Relaxed structures: amorphous SiO2/HfO2 with an oxide layer of 50% Na and 50% V

Each slab has the added oxide between SiO2 below and HfO2 above. Learned potentials melted, quenched and relaxed it. DFT then relaxed only its middle, for up to 12 steps.

A slab (Hf24Na4O108Si24V4), relaxed in r2SCAN:
164
Lattice="10.5 0 0 0 10.5 0 0 0 29" pbc="T T F"
O 6.974 1.133 5.175
O 1.548 0.157 5.399
O 4.211 0.313 5.355
O 9.504 0.503 5.365
O 8.792 3.213 5.364
Si 8.408 1.641 5.763
O 10.424 8.464 5.893
Si 5.689 0.572 6.025
O 9.564 5.928 6.013
Si 2.854 0.858 6.071
O 3.076 2.492 6.146
Si 0.152 10.073 6.058
Si 8.686 4.574 6.31
O 7.142 5.053 6.291
O 6.045 9.573 6.52
Si 9.586 7.378 6.79
O 4.683 4.481 6.908
O 8.088 7.968 6.889
O 5.433 1.809 7.062
Si 4.251 2.934 7.208
O 8.391 1.663 7.398
Si 5.97 5.375 7.355
O 5.741 6.997 7.434
Si 6.633 8.383 7.432
O 2.651 0.529 7.681
O 0.504 2.255 7.736
O 0.215 10.229 7.694
O 9.149 4.119 7.804
Si 9.465 2.589 8.2
Si 1.196 0.878 8.315
O 10.138 7.206 8.323
O 3.826 2.789 8.747
O 6.43 4.784 8.791
O 6.766 9.087 8.874
O 9.327 2.27 9.771
O 1.127 0.989 9.93
Si 10.074 6.887 9.889
O 2.1 4.201 10.052
Si 3.517 3.474 10.164
O 10.194 5.28 10.168
Si 6.152 4.287 10.289
Si 6.174 9.414 10.348
O 4.584 4.642 10.5
O 8.711 7.501 10.473
O 5.314 0.271 10.578
O 6.295 2.694 10.646
O 5.3 8.101 10.744
O 0.756 7.559 10.778
Si 10.414 1.653 10.857
Si 0.84 4.513 11.006
O 3.753 2.311 11.307
O 7.135 5.03 11.33
O 7.408 9.552 11.386
Si 5.276 1.651 11.45
O 0.448 3.071 11.589
O 3.053 7.366 11.746
Si 8.32 8.304 11.825
O 9.823 0.836 12.025
Si 1.543 7.058 12.11
Si 4.582 7.56 12.084
O 1.271 5.455 12.258
Na 8.133 2.257 12.538
O 5.162 6.16 12.641
Si 6.743 5.853 12.672
O 7.499 7.256 12.729
O 9.534 8.764 12.723
O 5.737 1.562 12.994
O 4.805 8.631 13.272
Na 1.71 2.36 13.389
O 1.199 7.74 13.537
O 7.118 4.992 13.94
Si 10.422 8.618 14.044
O 8.084 0.616 14.407
O 10.139 2.385 14.477
O 0.487 10.097 14.484
O 3.028 3.607 14.793
V 9.71 0.858 14.891
V 5.232 8.636 14.988
Hf 6.264 1.37 15.057
O 9.633 7.994 15.287
O 4.832 10.241 15.299
O 6.851 8.293 15.353
O 7.218 3.076 15.455
Si 7.012 4.678 15.539
O 4.238 7.649 15.921
Na 10.018 4.071 15.983
Na 2.492 9.855 15.983
O 5.596 5.105 16.193
O 1.746 1.897 16.329
O 4.659 2.1 16.303
V 3.127 2.997 16.276
O 8.178 5.549 16.271
O 9.687 0.742 16.606
O 1.06 5.722 16.614
Hf 8.278 7.584 16.692
O 6.758 0.658 16.863
O 3.19 4.345 17.469
Hf 4.735 6.247 17.527
O 6.384 7.325 17.879
O 9.932 2.797 17.99
V 1.179 6.431 18.039
O 10.164 7.367 17.983
O 8.309 9.181 17.985
O 6.747 2.759 18.15
O 2.854 7.182 18.115
Hf 8.279 1.211 18.205
Hf 1.044 1.349 18.231
Hf 5.215 1.264 18.247
O 1.748 9.962 18.346
O 3.138 1.919 18.415
O 4.564 9.873 18.563
O 9.929 0.372 19.221
O 4.902 5.041 19.209
O 1.129 5.125 19.219
O 6.801 0.344 19.375
O 8.32 5.1 19.364
Hf 6.526 8.844 19.378
Hf 3.175 3.638 19.451
Hf 3.045 8.791 19.455
Hf 9.93 8.884 19.451
Hf 9.886 3.946 19.605
Hf 6.674 4.038 19.618
O 1.279 2.599 19.949
O 4.883 2.563 20.011
O 4.789 7.826 20.04
O 1.22 7.921 20.03
O 8.347 2.571 20.071
O 8.261 7.964 20.113
O 3.034 3.769 21.666
O 6.545 3.767 21.668
O 10.042 3.769 21.669
O 3.038 9.017 21.661
O 6.546 9.017 21.663
O 10.041 9.018 21.662
O 3.036 1.24 21.86
O 6.542 1.239 21.858
O 10.039 1.241 21.863
O 3.04 6.489 21.861
O 6.538 6.487 21.857
O 10.037 6.488 21.861
Hf 4.789 2.354 22.145
Hf 1.288 7.603 22.143
Hf 4.79 7.604 22.146
Hf 8.289 7.605 22.143
Hf 1.288 2.356 22.152
Hf 8.29 2.358 22.15
Hf 3.038 10.265 23.247
Hf 6.541 10.268 23.247
Hf 10.038 10.265 23.249
Hf 3.037 5.017 23.252
Hf 6.539 5.02 23.252
Hf 10.038 5.018 23.254
O 1.29 3.722 23.628
O 4.786 3.723 23.616
O 8.294 3.723 23.627
O 1.291 8.968 23.617
O 4.79 8.972 23.616
O 8.292 8.972 23.619
O 1.288 0.911 23.678
O 4.789 0.913 23.67
O 8.288 0.915 23.677
O 1.287 6.165 23.675
O 4.79 6.165 23.678
O 8.285 6.166 23.675

A slab (Hf24Na4O108Si24V4), relaxed in r2SCAN:
164
Lattice="10.5 0 0 0 10.5 0 0 0 29" pbc="T T F"
O 3.003 5.303 5.202
O 2.218 7.992 5.236
O 0.328 6.162 5.435
O 0.389 10.054 5.472
Si 1.937 6.441 5.74
O 3.007 0.001 5.765
O 3.948 2.685 5.756
O 8.006 0.011 5.893
Si 4.059 4.326 6.048
O 5.602 4.932 5.982
O 9.13 8.247 5.961
Si 1.809 9.397 5.997
O 8.254 5.712 6.2
Si 9.542 6.713 6.313
Si 9.46 9.825 6.256
Si 3.913 1.186 6.474
O 5.473 0.71 6.63
Si 6.841 5.403 6.979
Si 6.946 0.243 7.136
O 2.064 6.485 7.365
O 3.537 4.511 7.529
O 1.465 8.93 7.56
O 9.767 10.467 7.746
O 6.519 6.773 7.803
O 10.076 6.903 7.84
O 3.166 1.264 7.92
O 7.048 4.171 8.035
O 6.835 9.361 8.006
O 7.665 1.368 8.088
Si 1.074 7.456 8.201
Si 9.141 1.09 8.762
Si 6.793 7.977 8.862
O 10.055 2.446 8.998
Si 3.547 4.389 9.194
O 1.806 3.961 9.263
Si 3.332 1.405 9.488
O 5.155 4.832 9.572
Si 6.606 4.212 9.655
O 5.399 8.203 9.666
Si 0.878 2.84 9.826
O 3.986 2.818 9.758
O 1.032 7.638 9.79
O 7.976 7.753 9.929
O 3.993 0.045 10.049
O 3.097 5.793 10.01
Na 0.893 9.906 9.982
O 1.792 1.455 10.051
O 9.169 0.661 10.356
O 7.53 5.251 10.518
O 6.727 2.827 10.588
Si 4.542 9.134 10.649
Si 8.164 6.604 11.096
O 3.291 8.217 11.085
O 0.141 2.972 11.287
O 9.752 6.33 11.263
Si 0.551 7.247 11.319
Si 3.215 6.607 11.361
Si 9.704 1.644 11.619
O 5.388 9.466 11.937
O 0.255 8.696 11.951
O 1.746 6.495 12.114
Si 6.861 2.473 12.198
O 0.396 0.736 12.252
O 3.673 3.595 12.264
O 4.362 6.159 12.432
O 8.46 2.204 12.454
O 7.614 7.111 12.522
Na 2.028 2.224 12.582
O 6.193 1.156 12.897
O 6.249 3.73 13.065
Si 0.423 9.838 13.121
V 4.61 4.527 13.155
Si 5.63 10.161 13.363
O 1.815 9.654 13.892
O 9.592 10.041 13.937
O 6.668 9.102 14.034
Si 7.428 7.652 14.059
O 4.39 10.416 14.339
O 2.252 2.106 14.749
O 3.854 4.538 14.677
O 6.526 6.499 14.835
Na 2.621 6.992 15.021
O 8.722 7.815 14.988
Hf 2.631 0.339 15.432
Na 6.073 1.843 15.565
Hf 9.274 9.586 15.829
Hf 2.4 3.683 16.046
O 0.692 0.053 16.149
O 7.852 0.368 16.087
O 1.386 5.415 16.336
O 4.41 6.919 16.497
V 6.064 6.608 16.566
O 4.116 1.242 16.69
O 3.736 3.975 17.384
O 6.713 7.905 17.409
O 1.748 2.436 17.496
O 10.132 7.479 17.52
O 6.5 2.428 17.718
O 5.999 5.332 17.706
O 2.651 10.212 17.799
O 9.488 2.03 17.922
V 0.719 6.189 17.898
O 2.369 7.338 17.864
O 9.443 9.961 17.88
O 5.87 10.28 17.958
Hf 0.617 0.768 18.104
Hf 7.744 0.853 18.091
V 4.332 0.518 18.251
O 10.178 4.94 18.32
Hf 3.854 5.865 18.318
O 2.038 5.118 18.997
Hf 2.662 3.27 19.271
Hf 6.227 3.608 19.279
Hf 9.484 8.482 19.346
Hf 2.434 8.684 19.347
Hf 9.401 3.388 19.421
Hf 6.187 8.634 19.367
O 4.229 1.807 19.487
O 7.866 4.583 19.537
O 4.24 9.683 19.584
O 0.773 9.824 19.562
O 7.748 9.859 19.588
O 4.396 4.426 19.742
O 4.426 7.206 19.712
O 0.864 2.189 19.81
O 0.704 7.234 19.776
O 7.827 7.362 19.804
O 7.8 2.044 19.867
O 2.579 8.384 21.445
O 6.082 8.388 21.444
O 9.585 8.385 21.442
O 2.579 3.137 21.461
O 6.075 3.137 21.457
O 9.577 3.139 21.458
O 2.58 0.61 21.649
O 9.582 0.611 21.646
O 2.582 5.855 21.644
O 6.08 5.858 21.637
O 9.581 5.857 21.642
O 6.079 0.611 21.652
Hf 0.83 1.726 21.94
Hf 4.329 1.727 21.945
Hf 7.831 1.727 21.941
Hf 0.832 6.972 21.924
Hf 4.331 6.974 21.923
Hf 7.831 6.976 21.922
Hf 2.581 4.39 23.043
Hf 6.08 4.393 23.038
Hf 9.579 4.391 23.04
Hf 2.58 9.633 23.032
Hf 6.081 9.636 23.034
Hf 9.582 9.634 23.03
O 0.826 3.092 23.415
O 4.332 3.095 23.418
O 7.828 3.097 23.414
O 0.83 8.336 23.4
O 4.334 8.342 23.396
O 7.833 8.342 23.396
O 0.83 0.279 23.462
O 4.327 0.282 23.467
O 7.833 0.283 23.462
O 0.831 5.535 23.458
O 4.332 5.539 23.458
O 7.827 5.541 23.456

A slab (Hf24Na4O108Si24V4), relaxed in r2SCAN:
164
Lattice="10.5 0 0 0 10.5 0 0 0 29" pbc="T T F"
O 0.218 3.483 5.345
O 7.656 1.917 5.419
O 2.867 2.865 5.384
O 5.545 3.432 5.35
O 0.972 0.906 5.482
O 0.403 8.743 5.539
O 8.999 10.304 5.539
O 10.279 6.094 5.656
O 8.203 4.44 5.755
Si 1.363 2.436 5.872
Si 7.058 3.302 5.967
Si 9.795 4.607 6.106
O 2.228 7.192 6.068
Si 0.024 10.211 6.06
Si 4.264 2.882 6.23
Si 7.805 0.562 6.284
Si 0.621 7.326 6.279
O 6.435 10.212 6.28
O 4.045 9.175 6.529
O 4.459 1.349 6.758
Si 3.308 7.849 7.077
Si 5.028 10.358 7.062
O 4.31 6.599 7.367
O 1.403 2.57 7.494
O 6.815 3.069 7.538
O 4.238 3.925 7.487
O 10.083 4.404 7.717
O 0.079 10.281 7.698
O 8.265 0.832 7.829
O 2.075 5.135 7.899
O 0.199 7.421 7.864
Si 3.682 5.298 8.121
Si 1.043 3.939 8.294
O 2.537 8.238 8.466
O 5.268 10.115 8.641
Si 9.358 0.05 8.75
Si 6.496 3.21 9.097
Si 1.136 7.743 9.185
O 8.74 9.141 9.245
O 6.495 4.823 9.367
O 5.051 2.51 9.472
O 3.922 5.562 9.707
O 1.165 3.518 9.811
O 9.883 0.946 9.973
O 1.264 6.328 10.009
O 7.534 2.542 10.123
O 4.512 8.17 10.248
Si 5.234 9.602 10.165
O 7.852 6.886 10.261
Si 8.055 8.463 10.528
O 0.717 8.7 10.473
Si 7.012 5.571 10.707
Si 4.34 6.677 10.825
O 6.698 9.307 10.832
Si 4.659 1.934 10.93
O 4.516 0.307 10.977
Si 1.744 3.235 11.264
O 3.193 2.516 11.385
O 5.709 6.163 11.515
Si 10.015 1.213 11.564
O 7.79 4.506 11.619
Si 1.653 6.156 11.566
Si 7.427 2.858 11.81
O 5.813 2.391 11.95
O 3.115 6.769 11.88
O 8.945 8.586 11.887
O 0.681 2.274 11.961
O 1.723 4.632 12.055
Si 0.091 8.756 12.09
O 8.634 1.757 12.192
O 0.182 10.409 12.251
O 0.487 6.973 12.38
Na 2.16 1.017 13.474
O 3.121 9.396 13.515
O 7.24 3.258 13.565
Na 7.319 8.35 13.661
O 0.337 8.677 13.858
O 8.72 6.526 14.046
V 10.297 6.694 14.259
O 5.135 7.692 14.265
O 0.504 5.15 14.575
V 4.128 8.919 14.707
O 0.718 2.378 14.791
V 7.652 2.899 15.124
O 5.237 10.276 15.063
O 7.804 1.201 15.474
Na 5.967 5.814 15.535
O 9.01 3.928 15.592
V 0.49 3.65 15.717
Hf 1.093 9.119 15.737
O 10.409 7.387 15.88
O 2.882 8.104 15.906
O 7.766 8.724 15.994
O 2.254 0.226 16.072
O 6.6 3.574 16.221
Hf 6.72 10.31 16.39
O 2.01 3.969 16.457
O 4.476 5.837 17.299
O 7.511 6.088 17.313
O 10.297 9.427 17.308
O 10.211 2.979 17.384
Hf 8.787 7.649 17.418
O 4.825 9.413 17.498
Hf 8.462 4.346 17.618
O 4.11 2.369 17.718
O 9.934 5.804 17.691
Hf 3.249 0.475 17.78
Hf 3.64 7.58 17.849
Hf 3.289 4.352 18.014
O 6.599 0.705 18.243
O 2.318 9.11 18.448
O 2.276 6.288 18.495
O 7.52 8.567 18.707
O 1.664 0.997 18.849
O 7.151 3.555 18.864
Hf 0.306 2.443 19.217
Hf 5.626 2.394 19.181
O 1.69 3.955 19.241
Na 6.098 5.827 19.168
Hf 0.495 9.627 19.18
Hf 0.546 5.754 19.29
Hf 5.897 9.457 19.306
O 10.122 7.722 19.523
O 4.669 7.811 19.603
O 4.498 0.589 19.713
O 9.769 0.693 19.723
O 4.487 4.065 19.666
O 9.643 4.185 19.699
O 0.465 2.429 21.356
O 5.714 2.428 21.354
O 0.467 5.93 21.357
O 5.717 5.93 21.356
O 0.466 9.429 21.356
O 5.716 9.428 21.357
O 8.438 2.426 21.55
O 3.187 2.427 21.55
O 3.187 5.925 21.551
O 8.438 5.926 21.552
O 3.188 9.424 21.552
O 8.438 9.426 21.552
Hf 4.301 0.676 21.839
Hf 9.552 0.676 21.838
Hf 4.301 4.176 21.839
Hf 9.553 4.175 21.84
Hf 4.303 7.676 21.841
Hf 9.552 7.677 21.84
Hf 1.716 2.425 22.94
Hf 6.965 2.424 22.94
Hf 1.716 5.924 22.942
Hf 6.966 5.924 22.941
Hf 1.716 9.423 22.941
Hf 6.966 9.424 22.94
O 0.42 0.678 23.313
O 5.669 0.68 23.312
O 0.419 4.178 23.314
O 5.67 4.178 23.311
O 0.419 7.68 23.316
O 5.669 7.679 23.315
O 2.861 0.674 23.362
O 8.111 0.674 23.362
O 2.862 4.175 23.365
O 8.112 4.174 23.364
O 2.861 7.672 23.364
O 8.111 7.674 23.363

A slab (Hf24Na4O108Si24V4), relaxed in r2SCAN:
164
Lattice="10.5 0 0 0 10.5 0 0 0 29" pbc="T T F"
O 1.528 5.65 5.328
O 10.086 7.745 5.427
O 2.357 2.89 5.529
O 7.409 8.107 5.515
O 4.692 8.739 5.468
O 2.846 0.21 5.576
O 0.362 1.265 5.603
O 2.122 8.178 5.947
O 3.949 4.829 5.952
Si 0.961 7.053 6.009
O 8.904 10.155 5.997
Si 1.901 1.433 6.091
Si 2.369 4.428 6.082
Si 8.849 8.543 6.148
O 8.444 2.309 6.228
O 6.804 4.389 6.241
Si 3.306 9.261 6.175
Si 5.981 8.136 6.279
Si 9.491 1.085 6.448
Si 5.364 5.053 6.722
O 5.612 6.641 6.762
Si 8.04 3.655 7.052
O 9.398 4.539 7.303
O 1.598 4.3 7.538
O 0.579 6.617 7.526
O 6.166 9.104 7.587
O 1.927 1.31 7.724
O 8.875 8.168 7.722
O 3.611 9.394 7.774
O 9.86 1.13 8.036
Si 0.256 5.11 8.041
O 5.057 4.369 8.153
O 7.438 3.297 8.529
Si 4.966 9.235 8.665
Si 0.757 1.27 8.84
Si 6.059 3.736 9.26
Si 8.947 7.735 9.345
O 8.264 6.255 9.444
O 0.293 5.042 9.589
O 4.63 7.898 9.556
O 5.344 10.442 9.635
O 0.6 2.586 9.843
O 0.983 10.488 9.805
O 5.264 2.526 9.895
O 10.388 7.462 10.206
O 2.368 6.576 10.325
O 8.17 8.806 10.273
O 3.199 1.112 10.529
O 6.442 4.759 10.471
Si 4.809 1.154 10.557
Si 0.838 6.194 10.615
Si 3.522 7.65 10.713
O 8.915 3.984 10.816
Si 7.97 5.306 10.769
Si 2.126 10.486 10.949
Si 10.472 3.586 11.033
O 2.776 9.033 11.065
O 0.717 5.001 11.775
Si 7.78 9.095 11.849
O 7.786 0.214 12.064
O 5.313 1.07 12.066
O 8.005 6.13 12.128
O 4.203 7.069 12.053
O 6.275 8.565 12.147
O 10.481 2.568 12.329
O 1.57 0.388 12.404
Na 5.541 5.106 12.571
Si 6.718 1.132 12.908
O 8.78 8.46 12.936
O 7.224 2.661 13.021
Si 5.127 7.951 13.122
Si 0.996 1.676 13.207
O 2.113 2.781 13.686
V 9.082 6.731 13.713
O 0.191 7.014 13.846
O 4.268 9.122 13.795
O 4.712 3.541 13.866
O 9.17 4.921 14.052
Na 0.898 4.799 14.172
O 5.609 6.811 14.154
O 6.469 0.501 14.369
O 0.375 0.956 14.505
Na 1.603 9.054 14.56
Hf 7.86 3.603 14.652
V 3.529 2.968 14.776
Na 8.254 9.539 15.15
O 8.308 7.128 15.205
O 3.918 1.476 15.341
Hf 4.959 10.087 15.445
O 6.684 4.744 15.647
O 8.637 2.227 15.767
Hf 6.465 6.7 16.014
O 6.184 8.713 15.965
O 3.291 4.101 16.174
O 3.177 9.367 16.223
Hf 10.398 1.615 16.293
O 0.559 3.46 16.269
O 10.463 9.37 16.473
O 4.763 5.901 17.479
O 4.967 0.332 17.628
O 9.093 5.466 17.629
O 9.207 0.581 17.715
O 1.502 0.808 17.669
O 1.884 5.928 17.665
V 3.595 4.522 17.827
Hf 0.338 4.58 17.903
O 6.902 7.311 18.063
V 10.324 9.614 18.094
Hf 3.147 9.877 18.051
O 4.582 3.328 18.394
O 7.067 2.64 18.748
O 2.141 3.636 18.694
O 9.28 8.474 18.743
O 1.39 8.833 18.714
O 10.218 2.914 18.98
Hf 8.558 6.587 19.104
O 3.816 8.207 19.076
Hf 5.48 1.514 19.155
Hf 5.318 6.798 19.22
Hf 8.602 1.629 19.333
Hf 1.98 6.996 19.324
Hf 1.536 1.855 19.387
O 3.39 0.785 19.709
O 0.128 5.913 19.723
O 7.013 0.348 19.842
O 0.015 0.427 19.837
O 3.567 5.669 19.752
O 6.941 5.656 19.89
O 1.754 1.653 21.44
O 5.255 1.652 21.442
O 8.758 1.654 21.441
O 1.758 6.901 21.439
O 5.256 6.902 21.437
O 8.756 6.904 21.439
O 1.76 4.376 21.636
O 5.258 4.375 21.637
O 8.758 4.377 21.635
O 1.762 9.627 21.637
O 5.258 9.625 21.637
O 8.758 9.627 21.636
Hf 0.01 0.24 21.924
Hf 3.511 0.24 21.927
Hf 7.008 0.241 21.926
Hf 0.009 5.49 21.922
Hf 3.509 5.49 21.924
Hf 7.008 5.491 21.923
Hf 1.759 2.904 23.025
Hf 5.259 2.905 23.026
Hf 8.759 2.905 23.025
Hf 1.76 8.154 23.024
Hf 5.258 8.153 23.024
Hf 8.757 8.155 23.024
O 0.009 1.608 23.397
O 3.506 1.612 23.396
O 7.008 1.612 23.396
O 0.009 4.05 23.447
O 0.007 6.859 23.394
O 3.51 6.861 23.393
O 7.007 6.861 23.394
O 0.009 9.299 23.447
O 3.509 4.053 23.454
O 7.009 4.052 23.451
O 3.509 9.302 23.456
O 7.008 9.302 23.452

A slab (Hf24Na4O108Si24V4), relaxed in r2SCAN:
164
Lattice="10.5 0 0 0 10.5 0 0 0 29" pbc="T T F"
O 2.196 9.582 5.181
O 3.457 1.497 5.32
O 4.907 9.695 5.339
O 2.229 6.995 5.466
O 3.56 4.339 5.563
O 10.252 8.343 5.696
Si 3.481 10.419 5.751
Si 1.383 8.343 5.9
O 7.583 8.795 5.951
Si 3.714 2.834 6.25
Si 2.72 5.62 6.23
Si 6.082 9.27 6.416
O 9.355 0.16 6.536
O 10.402 2.577 6.461
O 1.267 4.969 6.55
Si 9.071 9.065 6.607
O 5.261 2.635 6.77
O 6.335 0.138 7.231
Si 0.986 3.529 7.224
Si 9.438 1.567 7.317
O 2.467 2.821 7.347
O 5.471 8.047 7.28
O 3.37 10.364 7.391
O 7.912 2.169 7.47
O 3.667 6.087 7.476
O 1.453 8.596 7.506
Si 6.341 1.71 7.586
O 9.073 8.654 8.195
Si 4.519 7.212 8.288
Si 2.511 9.425 8.409
O 0.241 3.894 8.598
O 10.253 1.353 8.711
O 7.91 4.159 8.851
O 9.43 6.233 8.936
O 3.45 8.221 8.999
O 5.956 1.674 9.182
Si 9.342 4.618 9.194
O 5.466 6.407 9.325
Na 5.833 4.046 9.478
Si 9.135 7.698 9.495
O 1.76 10.359 9.481
Si 0.757 1.085 9.925
O 7.664 7.695 10.249
O 1.669 2.341 10.402
O 10.261 8.251 10.548
Si 5.29 1.229 10.603
Si 6.435 6.715 10.62
O 4.458 10.303 10.623
O 4.227 2.433 10.798
O 9.569 4.513 10.854
O 10.32 0.718 11.171
O 6.94 5.276 11.166
Na 1.288 4.696 11.383
Si 2.806 2.321 11.622
O 2.228 8.752 11.611
O 5.362 7.246 11.7
O 6.319 1.258 11.836
Si 3.388 9.899 11.829
Si 8.287 4.655 11.86
Si 0.664 8.336 11.913
O 2.683 0.789 12.232
O 7.935 3.22 12.446
O 0.648 6.788 12.489
O 2.673 3.489 12.632
Si 10.07 0.517 12.753
Si 7.316 1.821 13.009
O 8.713 5.78 12.956
O 0.074 9.455 12.967
O 8.509 0.709 13.06
O 4.315 9.391 13.064
V 4.995 7.798 13.331
Si 10.216 5.927 13.562
O 0.386 1.602 13.675
O 0.215 4.389 13.732
O 6.419 7.896 14.148
O 3.885 6.959 14.247
O 6.659 2.116 14.447
Si 0.211 2.983 14.632
Na 3.644 3.337 14.717
O 4.112 0.958 14.807
O 10.264 6.853 14.855
Na 1.984 0.461 15.192
O 9.304 2.773 15.385
O 7.043 10.275 15.375
O 1.484 3.019 15.615
V 5.379 0.395 15.711
Hf 7.021 8.317 16.158
Hf 7.713 2.035 16.343
V 3.646 6.982 16.271
O 2.369 8.288 16.281
O 2.987 5.461 16.426
O 8.056 6.34 16.41
O 5.348 6.888 16.394
V 9.677 6.726 16.517
O 9.027 8.611 16.504
O 5 9.375 16.531
O 5.666 1.511 16.934
O 0.008 5.322 16.997
Hf 1.661 3.93 17.535
O 8.269 0.705 17.687
O 3.271 2.833 18.006
O 7.338 3.159 17.964
O 0.094 7.567 18.048
O 0.283 2.735 18.198
O 3.619 7.46 18.17
O 7.029 8.734 18.153
Hf 1.884 8.761 18.241
Hf 9.079 9.224 18.545
O 0.453 10.231 18.482
O 3.261 10.236 18.599
Hf 5.095 9.085 18.67
O 1.874 5.278 19.183
O 5.379 5.326 19.336
Hf 7.301 1.363 19.439
Hf 3.811 1.611 19.415
O 8.835 5.42 19.445
O 5.566 0.292 19.532
Hf 7.134 4.425 19.54
Hf 0.036 1.448 19.614
Hf 3.728 6.213 19.818
Hf 0.023 6.337 19.759
O 8.843 0.184 19.986
O 5.626 2.722 20.046
O 1.865 7.757 20.038
O 8.743 2.721 20.105
O 5.095 7.811 20.128
O 9.213 7.94 20.067
O 1.945 1.914 20.172
O 0.158 4.242 21.7
O 3.657 4.24 21.701
O 7.159 4.242 21.701
O 0.157 9.49 21.682
O 3.654 9.489 21.682
O 7.156 9.489 21.684
O 0.159 1.719 21.891
O 3.662 1.716 21.89
O 7.161 1.718 21.892
O 0.158 6.963 21.883
O 3.659 6.964 21.885
O 7.158 6.963 21.884
Hf 1.91 2.833 22.187
Hf 5.41 2.832 22.187
Hf 8.909 2.834 22.186
Hf 1.908 8.081 22.167
Hf 5.409 8.08 22.166
Hf 8.909 8.079 22.167
Hf 0.159 0.244 23.27
Hf 3.66 0.242 23.27
Hf 7.16 0.244 23.271
Hf 0.158 5.5 23.28
Hf 3.658 5.501 23.281
Hf 7.158 5.5 23.281
O 1.91 9.455 23.635
O 5.407 9.455 23.634
O 8.911 9.453 23.635
O 1.91 1.394 23.706
O 5.412 1.393 23.709
O 8.91 1.392 23.709
O 1.906 4.208 23.655
O 5.408 4.208 23.655
O 8.907 4.208 23.656
O 1.907 6.65 23.7
O 8.908 6.649 23.702
O 5.408 6.65 23.702

A slab (Hf24Na4O108Si24V4), relaxed in r2SCAN:
164
Lattice="10.5 0 0 0 10.5 0 0 0 29" pbc="T T F"
O 2.8 1.732 5.169
O 3.78 4.45 5.262
O 2.109 9.531 5.402
O 5.702 6.305 5.517
O 2.849 6.98 5.594
Si 4.111 5.93 5.913
Si 3.501 2.99 5.951
O 8.087 7.658 5.988
Si 2.239 0.499 6.1
Si 1.842 8.138 6.243
O 0.204 7.961 6.3
O 4.866 2.257 6.441
O 8.111 5.045 6.39
Si 7.133 6.383 6.389
O 0.777 1.049 6.527
O 9.102 10.183 6.505
O 8.94 2.442 6.814
Si 9.228 8.556 6.757
Si 9.775 1.052 7.114
O 2.535 3.349 7.216
O 3.264 0.193 7.381
Si 8.142 3.76 7.415
O 4.159 5.885 7.537
O 6.579 3.515 7.693
O 2.259 8.384 7.812
Si 5.511 2.351 7.916
O 6.653 6.576 7.932
O 4.837 8.443 7.946
O 8.918 8.432 8.348
Si 3.508 9.333 8.275
Si 5.133 6.892 8.38
O 6.283 1.079 8.562
O 9.939 0.973 8.734
Si 2.794 3.078 8.785
O 8.663 4.085 8.926
O 4.367 2.756 8.985
O 1.928 1.783 9.261
O 2.392 4.493 9.433
Si 0.721 0.802 9.755
Si 8.322 8.967 9.779
O 0.943 9.693 9.845
O 3.582 9.752 9.828
O 0.911 6.769 9.937
O 5.051 6.646 10
O 6.893 8.303 10.028
Si 6.666 1.035 10.135
O 7.965 0.043 10.222
Si 8.116 3.724 10.42
O 6.894 2.628 10.47
Si 1.632 5.408 10.532
Si 0.564 8.254 10.634
O 9.433 8.452 10.818
O 7.788 5.158 11.049
O 5.442 0.577 11.082
Si 5.905 7.565 11.07
O 0.452 1.43 11.24
O 0.626 4.277 11.158
Si 4.244 9.982 11.296
O 9.016 2.978 11.538
O 2.695 5.813 11.642
Si 0.091 2.919 11.817
O 4.897 8.595 11.782
O 1.196 8.231 12.059
O 6.866 7.089 12.307
O 3.209 10.471 12.427
Si 8.043 5.912 12.48
Na 5.92 3.316 12.928
O 9.503 6.384 12.902
Na 8.938 0.121 12.989
Si 2.998 5.71 13.236
O 0.377 2.875 13.414
O 4.564 6.044 13.359
O 2.924 4.035 13.531
O 7.021 1.238 13.668
O 7.377 5.038 13.677
Hf 0.306 7.823 13.879
Si 2.594 10.305 13.957
O 1.883 6.449 14.099
O 1.151 9.702 14.158
O 9.02 8.854 14.334
V 1.892 2.938 14.391
O 2.636 1.354 14.533
Hf 6.088 6.405 14.619
O 3.635 9.355 14.821
Na 9.562 4.924 15.019
O 6.135 8.454 14.959
V 6.635 1.555 15.242
O 6.06 3.062 15.267
O 1.463 3.564 15.787
O 10.371 7.244 15.781
O 5.335 0.488 15.931
V 4.999 9.3 15.891
O 4.908 6.041 16.027
O 7.714 6.457 16.054
Hf 8.74 8.303 16.181
O 8.065 1.259 16.316
Na 0.906 6.054 17.31
O 4.648 8.408 17.368
O 7.042 9.446 17.364
O 9.603 4.396 17.501
O 9.576 9.75 17.465
O 2.713 10.115 17.687
O 6.242 4.475 17.757
O 2.95 5.348 17.832
V 8.088 0.566 17.943
Hf 8.024 5.626 17.911
Hf 4.828 6.067 17.99
O 9.13 7.249 18.272
O 6.708 1.413 18.593
O 9.28 1.518 18.74
O 6.628 6.926 18.72
O 1.404 2.448 18.764
O 4.12 2.412 18.901
O 1.151 7.644 18.916
Hf 2.723 0.925 19.029
Hf 9.991 3.376 19.141
Hf 2.829 8.568 19.108
Hf 6.106 8.794 19.109
Hf 6.033 3.211 19.241
Hf 2.72 4.003 19.186
Hf 10.011 8.784 19.159
O 4.348 7.407 19.53
O 8.048 4.313 19.642
O 0.916 4.75 19.743
O 4.62 4.724 19.743
O 7.999 9.75 19.667
O 4.392 10.09 19.718
O 1.191 10.111 19.762
O 2.768 3.483 21.337
O 6.268 3.482 21.339
O 9.767 3.484 21.341
O 2.768 8.732 21.338
O 6.267 8.733 21.339
O 9.767 8.734 21.337
O 2.768 0.759 21.534
O 6.268 0.76 21.535
O 9.768 0.76 21.535
O 2.768 6.01 21.535
O 6.269 6.009 21.535
O 9.769 6.012 21.532
Hf 1.017 4.898 21.823
Hf 4.518 4.897 21.823
Hf 8.018 4.897 21.823
Hf 1.017 10.147 21.82
Hf 4.518 10.147 21.822
Hf 8.017 10.148 21.822
Hf 2.768 2.233 22.921
Hf 6.268 2.234 22.923
Hf 9.768 2.233 22.923
Hf 2.768 7.483 22.922
Hf 6.269 7.482 22.922
Hf 9.768 7.482 22.921
O 1.017 1.087 23.346
O 4.518 1.087 23.347
O 8.018 1.089 23.348
O 1.021 3.528 23.295
O 4.514 3.528 23.296
O 8.015 3.529 23.297
O 1.017 6.337 23.347
O 4.519 6.337 23.347
O 8.02 6.337 23.348
O 1.016 8.778 23.293
O 4.517 8.777 23.296
O 8.017 8.777 23.295
